Relaxed structures: CuC2N3

In CuC2N3, one Cu atom in 6 was replaced by Ta or Ir. All runs used one cell of 36 atoms, in which the atoms and the lattice relaxed.

Ir substituting for Cu in CuC2N3 (Cmcm), 1 in 6, spin-polarized, relaxed in r2SCAN+D3(BJ):
36
Lattice="-0.0372 -5.7182 0.1628 -5.0052 2.8263 -0.0562 0.0836 0.4407 -15.9717" pbc="T T T"
Cu -1.68 -2.429 -15.869
Cu -3.306 0.374 -15.908
N 0.002 -0.191 -14.358
N -1.678 -3.065 -14.182
N -3.298 -0.242 -14.216
C 0.023 -0.562 -13.256
C -1.64 -3.403 -13.065
C -3.281 -0.564 -13.095
N -4.948 1.668 -12.181
N -1.594 -3.963 -11.916
N -3.252 -1.102 -11.931
C -4.868 2.222 -11.033
C -1.599 -3.416 -10.752
C -3.285 -0.511 -10.792
N -4.756 2.524 -9.911
N -3.306 -0.124 -9.693
N -1.597 -3.08 -9.637
Cu -3.46 0.407 -7.953
Ir -4.638 -2.762 -7.898
Cu -1.905 -2.664 -7.886
N -3.343 0.669 -6.165
N -4.794 -2.264 -6.06
N -1.646 -2.249 -6.12
C -4.944 -1.888 -4.964
C -1.679 -1.896 -5.01
C -3.354 0.979 -5.042
N -1.714 -1.336 -3.852
N -3.357 1.507 -3.874
N -0.1 -4.121 -3.787
C -1.731 -1.896 -2.701
C -3.383 0.936 -2.729
C -0.097 -4.694 -2.639
N -1.755 -2.237 -1.585
N -3.404 0.587 -1.616
N -0.122 -5.046 -1.532
Cu -0.105 0.043 -0.032

Ir substituting for Cu in CuC2N3 (Cmcm), 1 in 6, spin-polarized, relaxed in r2SCAN+D3(BJ)-ATM:
36
Lattice="-0.0403 -5.757 0.1598 -5.0393 2.8429 -0.0565 0.0789 0.4354 -15.973" pbc="T T T"
Cu -1.696 -2.452 -15.873
Cu -3.331 0.362 -15.905
N -0.002 -0.19 -14.362
N -1.695 -3.085 -14.186
N -3.324 -0.247 -14.21
C 0.018 -0.565 -13.261
C -1.657 -3.425 -13.07
C -3.309 -0.569 -13.09
N 0.048 -1.165 -12.131
N -1.612 -3.987 -11.921
N -3.283 -1.106 -11.925
C -4.904 2.228 -11.037
C -1.62 -3.44 -10.757
C -3.316 -0.513 -10.787
N -4.788 2.523 -9.914
N -3.338 -0.124 -9.688
N -1.622 -3.105 -9.641
Cu -3.484 0.43 -7.953
Ir -4.669 -2.803 -7.903
Cu -1.947 -2.691 -7.89
N -3.372 0.672 -6.161
N -4.827 -2.295 -6.066
N -1.672 -2.271 -6.127
C -4.978 -1.913 -4.972
C -1.697 -1.919 -5.017
C -3.379 0.979 -5.037
N -1.723 -1.359 -3.858
N -3.377 1.504 -3.868
N -0.098 -4.159 -3.796
C -1.741 -1.919 -2.707
C -3.404 0.93 -2.724
C -0.099 -4.732 -2.648
N -1.765 -2.26 -1.59
N -3.425 0.577 -1.612
N -0.125 -5.085 -1.541
Cu -0.104 0.045 -0.037
